Relaxed structures from a DFT study of Ga on Cu's site at the 1/2⟨110⟩ edge dislocation in Cu (Fm-3m)

They can include metastable forms and reference structures, such as a clean host or a free molecule. Learned potentials proposed many of the starting structures, and made any amorphous part.

The defect in the dipole's cell (Cu743Ga), relaxed in PBEsol with the first 504 atoms held:
744
Lattice="39.2928 0 0 0.0652 24.6673 2.1821 0 0 8.7284" pbc="T T T"
Cu 5.089 1.185 0.643
Cu 7.713 1.241 0.63
Cu 12.999 1.242 0.629
Cu 15.63 1.194 0.639
Cu 10.354 1.254 0.627
Cu 18.799 7.198 0.646
Cu 26.096 0.787 0.714
Cu 28.706 0.751 0.716
Cu 23.487 0.863 0.704
Cu 20.872 0.974 0.684
Cu 2.47 1.083 0.664
Cu 18.251 1.096 0.66
Cu 4.413 7.314 0.707
Cu 16.393 7.328 0.745
Cu 6.801 7.376 0.841
Cu 14.007 7.36 0.882
Cu 9.194 7.347 0.952
Cu 11.606 7.337 0.968
Cu 11.69 3.262 1.247
Cu 1.09 3.043 1.344
Cu 19.637 3.057 1.338
Cu 3.714 3.163 1.313
Cu 6.355 3.248 1.277
Cu 14.358 3.248 1.267
Cu 17.007 3.177 1.303
Cu 9.016 3.266 1.251
Cu 25.071 9.005 1.345
Cu 27.552 8.967 1.328
Cu 27.433 2.8 1.384
Cu 30.016 2.782 1.385
Cu 32.599 2.797 1.386
Cu 35.184 2.846 1.381
Cu 22.25 2.94 1.364
Cu 24.846 2.852 1.379
Cu 37.776 2.931 1.367
Cu 22.6 9.085 1.366
Cu 20.147 9.207 1.397
Cu 3.089 9.328 1.43
Cu 17.708 9.346 1.448
Cu 22.742 15.31 1.433
Cu 5.526 9.432 1.498
Cu 15.269 9.433 1.52
Cu 20.303 15.45 1.482
Cu 15.375 15.643 1.532
Cu 17.848 15.568 1.511
Cu 7.921 15.679 1.546
Cu 12.893 15.679 1.548
Cu 10.399 9.442 1.607
Cu 12.832 9.444 1.587
Cu 7.966 9.455 1.571
Cu 10.407 15.689 1.554
Cu 10.356 5.27 1.825
Cu 13.034 5.269 1.841
Cu 4.961 5.233 1.935
Cu 15.742 5.24 1.909
Cu 7.671 5.276 1.856
Cu 21.044 5.02 2.031
Cu 38.989 5.01 2.039
Cu 2.3 5.124 2.001
Cu 18.425 5.138 1.986
Cu 28.745 4.833 2.072
Cu 31.298 4.831 2.073
Cu 23.625 4.925 2.056
Cu 26.189 4.862 2.068
Cu 33.853 4.858 2.071
Cu 36.414 4.918 2.061
Cu 23.883 11.112 2.106
Cu 26.346 11.054 2.075
Cu 21.429 11.22 2.137
Cu 24.061 17.325 2.143
Cu 18.982 11.357 2.171
Cu 4.266 11.46 2.203
Cu 6.72 11.522 2.248
Cu 16.533 11.468 2.212
Cu 21.652 17.459 2.234
Cu 24.803 23.457 2.235
Cu 22.181 23.559 2.213
Cu 19.561 23.681 2.189
Cu 3.9 23.779 2.171
Cu 16.947 23.789 2.17
Cu 6.506 23.856 2.16
Cu 9.114 23.892 2.158
Cu 11.727 23.894 2.159
Cu 14.338 23.862 2.16
Cu 9.175 11.532 2.286
Cu 11.625 11.528 2.291
Cu 14.078 11.518 2.26
Cu 19.193 17.585 2.266
Cu 6.636 17.729 2.274
Cu 14.188 17.732 2.275
Cu 16.699 17.677 2.273
Cu 9.154 17.755 2.276
Cu 11.671 17.755 2.277
Cu 3.779 1.138 2.835
Cu 6.399 1.22 2.817
Cu 14.316 1.224 2.814
Cu 16.941 1.15 2.831
Cu 9.031 1.251 2.81
Cu 11.678 1.251 2.809
Cu 24.998 6.94 2.784
Cu 27.512 6.899 2.781
Cu 30.03 6.886 2.78
Cu 32.547 6.896 2.782
Cu 35.064 6.934 2.784
Cu 22.495 7.017 2.787
Cu 37.572 7.008 2.784
Cu 0.765 7.115 2.794
Cu 20.02 7.13 2.805
Cu 3.209 7.248 2.841
Cu 25.143 13.148 2.826
Cu 24.791 0.82 2.893
Cu 27.4 0.765 2.898
Cu 22.18 0.915 2.877
Cu 1.16 1.023 2.858
Cu 19.562 1.036 2.854
Cu 17.591 7.269 2.869
Cu 22.69 13.235 2.871
Cu 20.244 13.369 2.907
Cu 17.794 13.494 2.938
Cu 5.608 7.36 2.953
Cu 15.2 7.36 2.996
Cu 5.47 13.57 2.965
Cu 7.936 13.607 2.993
Cu 10.403 13.612 3.007
Cu 12.869 13.604 2.997
Cu 15.334 13.572 2.97
Cu 20.692 19.578 3.042
Cu 18.099 19.684 3.009
Cu 7.864 19.8 2.985
Cu 10.417 19.815 2.985
Cu 12.971 19.803 2.987
Cu 15.529 19.76 2.993
Cu 12.81 7.347 3.118
Cu 7.995 7.365 3.088
Cu 23.334 19.458 3.099
Cu 10.399 7.336 3.155
Cu 7.683 3.263 3.444
Cu 10.353 3.264 3.428
Cu 13.026 3.259 3.437
Cu 20.946 2.996 3.534
Cu 39.077 2.984 3.539
Cu 2.4 3.104 3.512
Cu 18.324 3.12 3.504
Cu 5.032 3.214 3.477
Cu 15.685 3.222 3.467
Cu 23.833 9.04 3.537
Cu 26.311 8.982 3.518
Cu 28.795 8.958 3.506
Cu 26.14 2.821 3.565
Cu 28.725 2.787 3.567
Cu 31.308 2.786 3.568
Cu 33.891 2.817 3.567
Cu 23.549 2.892 3.555
Cu 36.479 2.884 3.558
Cu 21.371 9.142 3.562
Cu 1.87 9.259 3.587
Cu 18.926 9.278 3.602
Cu 4.307 9.389 3.643
Cu 23.96 15.253 3.582
Cu 21.523 15.38 3.643
Cu 14.05 9.445 3.74
Cu 16.489 9.4 3.664
Cu 6.747 9.452 3.719
Cu 19.077 15.513 3.68
Cu 16.613 15.611 3.704
Cu 6.678 15.664 3.721
Cu 9.164 15.687 3.733
Cu 11.65 15.686 3.735
Cu 14.135 15.665 3.723
Cu 22.108 21.536 3.732
Cu 19.487 21.659 3.703
Cu 6.545 21.821 3.673
Cu 14.296 21.827 3.674
Cu 16.885 21.76 3.683
Cu 9.128 21.856 3.671
Cu 11.711 21.858 3.672
Cu 9.183 9.448 3.778
Cu 11.615 9.441 3.786
Cu 24.745 21.429 3.769
Cu 9.018 5.274 4.016
Cu 11.693 5.269 4.009
Cu 17.093 5.196 4.133
Cu 6.315 5.265 4.074
Cu 14.385 5.262 4.051
Cu 24.909 4.889 4.246
Cu 35.132 4.884 4.25
Cu 22.338 4.968 4.228
Cu 37.699 4.961 4.234
Cu 0.993 5.065 4.204
Cu 19.741 5.077 4.194
Cu 3.622 5.183 4.154
Cu 27.468 4.844 4.253
Cu 30.021 4.828 4.255
Cu 32.575 4.841 4.255
Cu 25.114 11.077 4.273
Cu 22.654 11.16 4.304
Cu 20.205 11.288 4.336
Cu 5.203 23.822 4.347
Cu 15.642 23.831 4.346
Cu 7.809 23.879 4.34
Cu 10.42 23.897 4.341
Cu 13.033 23.882 4.341
Cu 17.758 11.419 4.373
Cu 5.492 11.499 4.407
Cu 15.305 11.501 4.418
Cu 22.862 17.388 4.38
Cu 20.428 17.526 4.438
Cu 26.115 23.425 4.424
Cu 23.492 23.503 4.407
Cu 20.87 23.62 4.383
Cu 18.253 23.739 4.361
Cu 7.948 11.531 4.452
Cu 10.4 11.53 4.475
Cu 12.851 11.526 4.461
Cu 17.949 17.636 4.453
Cu 7.895 17.745 4.457
Cu 12.93 17.747 4.459
Cu 15.445 17.709 4.456
Cu 10.413 17.758 4.459
Cu 20.872 0.974 5.048
Cu 2.47 1.083 5.029
Cu 18.251 1.096 5.024
Cu 5.089 1.185 5.007
Cu 7.713 1.241 4.994
Cu 12.999 1.242 4.993
Cu 15.63 1.194 5.003
Cu 10.354 1.254 4.991
Cu 26.254 6.915 4.964
Cu 28.771 6.889 4.962
Cu 31.288 6.888 4.963
Cu 33.806 6.911 4.966
Cu 23.744 6.974 4.967
Cu 36.32 6.966 4.966
Cu 21.253 7.069 4.975
Cu 38.819 7.058 4.969
Cu 1.993 7.179 4.992
Cu 18.799 7.198 5.011
Cu 23.916 13.183 5.031
Cu 26.096 0.787 5.079
Cu 28.706 0.751 5.08
Cu 23.487 0.863 5.068
Cu 4.413 7.314 5.071
Cu 16.393 7.328 5.109
Cu 21.467 13.3 5.072
Cu 19.02 13.436 5.105
Cu 16.565 13.54 5.136
Cu 6.801 7.376 5.206
Cu 14.007 7.36 5.246
Cu 6.703 13.594 5.162
Cu 9.17 13.612 5.185
Cu 11.636 13.61 5.187
Cu 14.101 13.593 5.167
Cu 22.005 19.517 5.248
Cu 19.391 19.634 5.205
Cu 16.812 19.727 5.182
Cu 6.586 19.781 5.169
Cu 9.141 19.811 5.166
Cu 11.694 19.812 5.167
Cu 14.249 19.785 5.171
Cu 9.194 7.347 5.316
Cu 11.606 7.337 5.332
Cu 24.681 19.411 5.322
Cu 6.355 3.248 5.641
Cu 14.358 3.248 5.632
Cu 9.016 3.266 5.615
Cu 11.69 3.262 5.612
Cu 27.433 2.8 5.749
Cu 35.184 2.846 5.746
Cu 22.25 2.94 5.728
Cu 24.846 2.852 5.743
Cu 37.776 2.931 5.731
Cu 1.09 3.043 5.708
Cu 19.637 3.057 5.702
Cu 3.714 3.163 5.677
Cu 17.007 3.177 5.668
Cu 25.071 9.005 5.709
Cu 27.552 8.967 5.693
Cu 22.6 9.085 5.73
Cu 30.016 2.782 5.75
Cu 32.599 2.797 5.75
Cu 20.147 9.207 5.761
Cu 3.089 9.328 5.794
Cu 17.708 9.346 5.812
Cu 22.742 15.31 5.798
Cu 20.303 15.45 5.846
Cu 5.526 9.432 5.862
Cu 15.269 9.433 5.884
Cu 7.966 9.455 5.936
Cu 15.375 15.643 5.896
Cu 17.848 15.568 5.875
Cu 7.921 15.679 5.91
Cu 10.407 15.689 5.918
Cu 12.893 15.679 5.912
Cu 23.424 21.477 5.933
Cu 20.795 21.598 5.898
Cu 18.184 21.713 5.874
Cu 5.251 21.791 5.859
Cu 7.837 21.843 5.854
Cu 13.003 21.847 5.855
Cu 15.589 21.798 5.86
Cu 10.42 21.861 5.854
Cu 10.399 9.442 5.971
Cu 12.832 9.444 5.951
Cu 7.671 5.276 6.22
Cu 10.356 5.27 6.189
Cu 13.034 5.268 6.205
Cu 18.425 5.138 6.35
Cu 4.961 5.233 6.299
Cu 15.742 5.24 6.273
Cu 28.745 4.833 6.436
Cu 31.298 4.831 6.437
Cu 23.625 4.925 6.421
Cu 26.189 4.862 6.432
Cu 33.853 4.858 6.435
Cu 36.414 4.918 6.425
Cu 21.044 5.02 6.395
Cu 38.989 5.01 6.403
Cu 2.3 5.124 6.365
Cu 26.346 11.054 6.439
Cu 23.883 11.112 6.471
Cu 21.429 11.22 6.501
Cu 18.982 11.357 6.535
Cu 24.061 17.325 6.507
Cu 3.9 23.779 6.536
Cu 16.947 23.789 6.534
Cu 6.506 23.856 6.524
Cu 9.114 23.892 6.523
Cu 11.727 23.894 6.523
Cu 14.338 23.862 6.525
Cu 4.266 11.46 6.567
Cu 6.72 11.522 6.612
Cu 9.175 11.532 6.65
Cu 14.078 11.518 6.624
Cu 16.533 11.468 6.577
Cu 21.652 17.459 6.599
Cu 19.193 17.585 6.631
Cu 6.636 17.729 6.638
Cu 14.188 17.732 6.639
Cu 16.699 17.677 6.637
Cu 9.154 17.755 6.641
Cu 11.671 17.755 6.642
Cu 24.803 23.457 6.599
Cu 22.181 23.559 6.577
Cu 19.561 23.681 6.553
Cu 11.625 11.528 6.655
Cu 24.998 6.94 7.148
Cu 27.512 6.899 7.145
Cu 30.03 6.886 7.144
Cu 32.547 6.896 7.146
Cu 35.064 6.934 7.148
Cu 37.572 7.008 7.148
Cu 22.18 0.915 7.241
Cu 1.16 1.023 7.222
Cu 19.562 1.036 7.218
Cu 3.779 1.138 7.199
Cu 6.399 1.22 7.181
Cu 14.316 1.224 7.178
Cu 16.941 1.15 7.195
Cu 9.031 1.251 7.173
Cu 11.678 1.251 7.173
Cu 22.495 7.017 7.151
Cu 0.765 7.115 7.157
Cu 20.02 7.13 7.168
Cu 3.209 7.248 7.204
Cu 17.591 7.269 7.233
Cu 25.143 13.148 7.19
Cu 22.69 13.235 7.235
Cu 24.791 0.82 7.256
Cu 27.4 0.765 7.262
Cu 5.608 7.36 7.316
Cu 20.244 13.369 7.271
Cu 17.794 13.494 7.303
Cu 5.47 13.57 7.33
Cu 15.334 13.572 7.334
Cu 7.864 19.8 7.349
Cu 10.417 19.815 7.349
Cu 15.2 7.36 7.36
Cu 7.936 13.607 7.357
Cu 10.403 13.612 7.371
Cu 12.869 13.604 7.362
Cu 20.692 19.578 7.406
Cu 18.099 19.684 7.374
Cu 12.971 19.803 7.351
Cu 15.529 19.76 7.357
Cu 10.399 7.336 7.519
Cu 12.809 7.347 7.482
Cu 7.995 7.365 7.452
Cu 23.334 19.458 7.463
Cu 5.032 3.214 7.841
Cu 15.685 3.222 7.83
Cu 7.683 3.263 7.808
Cu 10.353 3.264 7.792
Cu 13.026 3.259 7.801
Cu 26.14 2.821 7.929
Cu 28.725 2.787 7.931
Cu 31.308 2.786 7.932
Cu 33.891 2.817 7.931
Cu 23.549 2.892 7.919
Cu 36.479 2.884 7.921
Cu 20.946 2.996 7.898
Cu 39.077 2.984 7.902
Cu 2.4 3.104 7.875
Cu 18.324 3.12 7.868
Cu 23.833 9.04 7.901
Cu 26.311 8.982 7.882
Cu 28.795 8.958 7.869
Cu 21.371 9.142 7.926
Cu 23.96 15.253 7.947
Cu 1.87 9.259 7.951
Cu 18.926 9.278 7.965
Cu 4.307 9.389 8.007
Cu 16.489 9.4 8.028
Cu 21.523 15.379 8.007
Cu 19.077 15.513 8.045
Cu 6.545 21.821 8.037
Cu 14.296 21.827 8.038
Cu 16.885 21.76 8.048
Cu 9.128 21.856 8.036
Cu 11.711 21.858 8.036
Cu 9.183 9.448 8.142
Cu 14.05 9.445 8.104
Cu 6.747 9.452 8.083
Cu 16.613 15.611 8.069
Cu 6.678 15.664 8.086
Cu 9.164 15.687 8.098
Cu 11.65 15.686 8.099
Cu 14.135 15.665 8.088
Cu 24.745 21.429 8.134
Cu 22.108 21.536 8.097
Cu 19.487 21.659 8.067
Cu 11.615 9.441 8.15
Cu 6.315 5.265 8.438
Cu 9.018 5.274 8.38
Cu 11.693 5.269 8.373
Cu 14.385 5.262 8.414
Cu 3.622 5.183 8.518
Cu 17.093 5.196 8.497
Cu 27.468 4.844 8.616
Cu 30.021 4.828 8.618
Cu 32.575 4.841 8.619
Cu 24.909 4.889 8.609
Cu 35.132 4.884 8.613
Cu 22.338 4.968 8.592
Cu 37.699 4.961 8.597
Cu 0.993 5.065 8.568
Cu 19.741 5.077 8.558
Cu 25.114 11.077 8.637
Cu 22.654 11.16 8.668
Cu 20.205 11.288 8.699
Cu 17.758 11.419 8.737
Cu 22.862 17.388 8.744
Cu 20.87 23.62 8.748
Cu 18.253 23.739 8.725
Cu 5.203 23.822 8.711
Cu 15.642 23.831 8.711
Cu 7.809 23.879 8.705
Cu 10.42 23.897 8.706
Cu 13.033 23.882 8.706
Cu 5.492 11.499 8.771
Cu 7.948 11.531 8.816
Cu 10.4 11.53 8.839
Cu 12.851 11.526 8.825
Cu 15.305 11.501 8.782
Cu 20.428 17.526 8.803
Cu 17.949 17.636 8.818
Cu 7.895 17.745 8.822
Cu 12.93 17.747 8.823
Cu 15.445 17.709 8.821
Cu 10.413 17.758 8.824
Cu 26.115 23.425 8.789
Cu 23.492 23.503 8.771
Cu 26.254 6.915 9.328
Cu 28.771 6.889 9.326
Cu 31.288 6.888 9.327
Cu 33.806 6.911 9.329
Cu 23.744 6.974 9.331
Cu 36.32 6.966 9.33
Cu 21.253 7.069 9.338
Cu 38.819 7.058 9.332
Cu 1.993 7.179 9.356
Cu 23.916 13.183 9.396
Cu 21.467 13.3 9.436
Cu 19.02 13.436 9.47
Cu 16.565 13.54 9.501
Cu 6.703 13.594 9.527
Cu 9.17 13.612 9.549
Cu 14.101 13.593 9.532
Cu 16.812 19.727 9.546
Cu 6.586 19.781 9.534
Cu 9.141 19.811 9.531
Cu 11.694 19.812 9.532
Cu 14.249 19.785 9.536
Cu 11.636 13.61 9.552
Cu 22.005 19.517 9.613
Cu 19.391 19.634 9.57
Cu 24.681 19.411 9.687
Cu 18.184 21.713 10.239
Cu 5.251 21.791 10.224
Cu 7.837 21.843 10.218
Cu 13.003 21.847 10.22
Cu 15.589 21.798 10.224
Cu 10.42 21.861 10.219
Cu 23.424 21.477 10.297
Cu 20.795 21.598 10.263
Cu 31.319 0.751 0.717
Cu 33.927 0.783 0.715
Cu 36.533 0.856 0.705
Cu 39.145 0.963 0.687
Cu 30.038 8.955 1.322
Cu 32.524 8.961 1.329
Cu 35.008 8.995 1.344
Cu 37.483 9.073 1.36
Cu 0.648 9.19 1.385
Cu 25.179 15.216 1.362
Cu 34.924 15.189 1.382
Cu 37.37 15.295 1.444
Cu 0.513 15.44 1.484
Cu 2.967 15.559 1.512
Cu 5.438 15.641 1.531
Cu 28.842 17.306 1.914
Cu 31.252 17.3 1.919
Cu 26.446 17.282 2.007
Cu 33.651 17.268 2.03
Cu 28.811 11.034 2.053
Cu 31.278 11.031 2.054
Cu 33.745 11.044 2.076
Cu 36.209 11.098 2.105
Cu 38.664 11.206 2.132
Cu 1.818 11.341 2.164
Cu 36.055 17.319 2.164
Cu 38.468 17.452 2.241
Cu 27.43 23.405 2.247
Cu 32.715 23.403 2.245
Cu 35.342 23.453 2.233
Cu 37.963 23.552 2.214
Cu 1.288 23.671 2.192
Cu 1.634 17.576 2.27
Cu 4.127 17.67 2.273
Cu 30.072 23.394 2.25
Cu 27.597 13.119 2.781
Cu 30.049 13.114 2.763
Cu 32.501 13.111 2.786
Cu 34.956 13.133 2.834
Cu 30.012 0.748 2.898
Cu 32.624 0.762 2.899
Cu 35.23 0.814 2.893
Cu 37.838 0.905 2.879
Cu 37.408 13.222 2.873
Cu 0.561 13.356 2.905
Cu 3.011 13.483 2.936
Cu 0.151 19.569 3.043
Cu 2.739 19.675 3.01
Cu 5.307 19.754 2.992
Cu 36.808 19.454 3.097
Cu 26.037 19.384 3.182
Cu 28.731 19.375 3.228
Cu 31.4 19.372 3.229
Cu 34.093 19.381 3.183
Cu 31.281 8.955 3.506
Cu 33.767 8.974 3.518
Cu 36.247 9.029 3.533
Cu 26.399 15.2 3.506
Cu 28.834 15.202 3.455
Cu 31.265 15.197 3.461
Cu 33.702 15.188 3.52
Cu 38.714 9.128 3.553
Cu 36.145 15.242 3.592
Cu 38.584 15.369 3.647
Cu 1.737 15.503 3.681
Cu 4.2 15.605 3.704
Cu 38.033 21.529 3.733
Cu 1.358 21.649 3.705
Cu 3.957 21.752 3.684
Cu 27.4 21.387 3.802
Cu 30.07 21.383 3.813
Cu 32.738 21.384 3.798
Cu 35.396 21.423 3.763
Cu 27.642 17.294 4.131
Cu 30.05 17.308 4.086
Cu 32.457 17.285 4.141
Cu 27.578 11.041 4.244
Cu 30.044 11.031 4.232
Cu 32.511 11.034 4.245
Cu 34.978 11.065 4.274
Cu 37.439 11.146 4.3
Cu 0.596 11.272 4.328
Cu 25.254 17.288 4.258
Cu 34.852 17.278 4.265
Cu 3.042 11.405 4.364
Cu 37.253 17.38 4.383
Cu 0.397 17.516 4.442
Cu 28.75 23.396 4.431
Cu 31.396 23.395 4.43
Cu 34.031 23.42 4.422
Cu 36.652 23.496 4.406
Cu 39.272 23.61 4.385
Cu 2.595 23.728 4.363
Cu 2.876 17.627 4.455
Cu 5.381 17.704 4.455
Cu 28.822 13.115 4.949
Cu 26.37 13.128 4.984
Cu 31.272 13.111 4.951
Cu 33.727 13.116 4.99
Cu 36.184 13.17 5.035
Cu 31.319 0.751 5.08
Cu 33.927 0.784 5.079
Cu 36.533 0.856 5.069
Cu 39.144 0.962 5.051
Cu 38.634 13.285 5.07
Cu 1.787 13.422 5.103
Cu 4.24 13.533 5.133
Cu 38.13 19.506 5.247
Cu 1.447 19.624 5.207
Cu 4.024 19.718 5.181
Cu 35.455 19.405 5.314
Cu 27.388 19.376 5.394
Cu 30.063 19.375 5.414
Cu 32.738 19.374 5.39
Cu 30.047 15.202 5.632
Cu 30.038 8.954 5.686
Cu 32.524 8.961 5.693
Cu 35.008 8.995 5.707
Cu 37.483 9.073 5.724
Cu 0.648 9.189 5.749
Cu 25.179 15.216 5.726
Cu 27.617 15.199 5.657
Cu 32.481 15.188 5.664
Cu 34.924 15.199 5.733
Cu 37.368 15.296 5.801
Cu 0.515 15.437 5.848
Cu 2.967 15.558 5.876
Cu 5.439 15.64 5.895
Cu 36.714 21.47 5.929
Cu 39.342 21.588 5.9
Cu 2.659 21.703 5.876
Cu 26.069 21.399 5.969
Cu 28.734 21.384 5.992
Cu 31.405 21.383 5.99
Cu 34.07 21.396 5.962
Cu 28.844 17.306 6.278
Cu 31.255 17.3 6.281
Cu 28.811 11.034 6.417
Cu 31.277 11.029 6.418
Cu 33.744 11.043 6.441
Cu 26.447 17.282 6.371
Cu 33.653 17.274 6.364
Cu 36.21 11.098 6.469
Cu 38.666 11.204 6.495
Cu 1.819 11.34 6.528
Cu 36.058 17.314 6.496
Cu 38.47 17.446 6.602
Cu 1.634 17.574 6.633
Cu 4.126 17.67 6.637
Cu 27.43 23.405 6.611
Cu 30.074 23.393 6.613
Cu 32.716 23.403 6.61
Cu 35.342 23.453 6.598
Cu 37.961 23.549 6.577
Cu 1.287 23.669 6.556
Cu 27.596 13.119 7.145
Cu 30.046 13.112 7.127
Cu 32.497 13.106 7.148
Cu 37.838 0.906 7.243
Cu 34.956 13.132 7.195
Cu 37.412 13.217 7.234
Cu 30.012 0.748 7.263
Cu 32.623 0.763 7.263
Cu 35.23 0.815 7.258
Cu 0.564 13.354 7.269
Cu 3.012 13.483 7.3
Cu 0.147 19.566 7.406
Cu 2.738 19.674 7.374
Cu 5.306 19.754 7.356
Cu 26.037 19.384 7.546
Cu 34.08 19.399 7.533
Cu 36.81 19.457 7.455
Cu 28.729 19.376 7.593
Cu 31.392 19.375 7.59
Cu 28.832 15.202 7.82
Cu 31.261 15.194 7.821
Cu 31.281 8.955 7.87
Cu 33.767 8.973 7.881
Cu 36.248 9.028 7.897
Cu 38.715 9.127 7.917
Cu 26.399 15.2 7.87
Cu 33.696 15.173 7.876
Cu 36.153 15.228 7.951
Cu 38.588 15.366 8.01
Cu 1.739 15.502 8.046
Cu 3.956 21.751 8.048
Cu 4.201 15.605 8.068
Cu 35.395 21.428 8.131
Cu 38.031 21.529 8.096
Cu 1.356 21.648 8.068
Cu 27.399 21.387 8.166
Cu 30.068 21.385 8.177
Cu 32.735 21.387 8.164
Cu 30.047 17.309 8.449
Cu 27.641 17.294 8.496
Cu 32.448 17.285 8.5
Cu 27.579 11.041 8.608
Cu 30.044 11.031 8.597
Cu 32.511 11.032 8.61
Cu 34.978 11.061 8.637
Cu 25.254 17.288 8.622
Ga 34.856 17.295 8.628
Cu 37.439 11.145 8.664
Cu 0.596 11.272 8.693
Cu 3.041 11.406 8.729
Cu 39.271 23.609 8.749
Cu 2.594 23.727 8.727
Cu 37.269 17.379 8.752
Cu 0.403 17.516 8.807
Cu 2.878 17.627 8.819
Cu 5.381 17.704 8.82
Cu 28.749 23.396 8.796
Cu 31.395 23.396 8.795
Cu 34.03 23.424 8.787
Cu 36.652 23.499 8.77
Cu 26.37 13.128 9.348
Cu 28.823 13.116 9.314
Cu 31.274 13.111 9.316
Cu 33.728 13.112 9.353
Cu 36.184 13.166 9.398
Cu 38.632 13.285 9.435
Cu 1.785 13.423 9.467
Cu 4.239 13.533 9.497
Cu 4.025 19.719 9.546
Cu 38.135 19.511 9.613
Cu 1.449 19.625 9.57
Cu 35.462 19.427 9.695
Cu 27.389 19.376 9.759
Cu 30.065 19.375 9.78
Cu 32.729 19.378 9.763
Cu 27.617 15.199 10.021
Cu 30.048 15.203 9.996
Cu 32.479 15.185 10.031
Cu 2.659 21.704 10.239
Cu 26.07 21.399 10.334
Cu 34.066 21.397 10.33
Cu 36.721 21.477 10.296
Cu 39.345 21.59 10.265
Cu 28.733 21.384 10.357
Cu 31.401 21.385 10.357
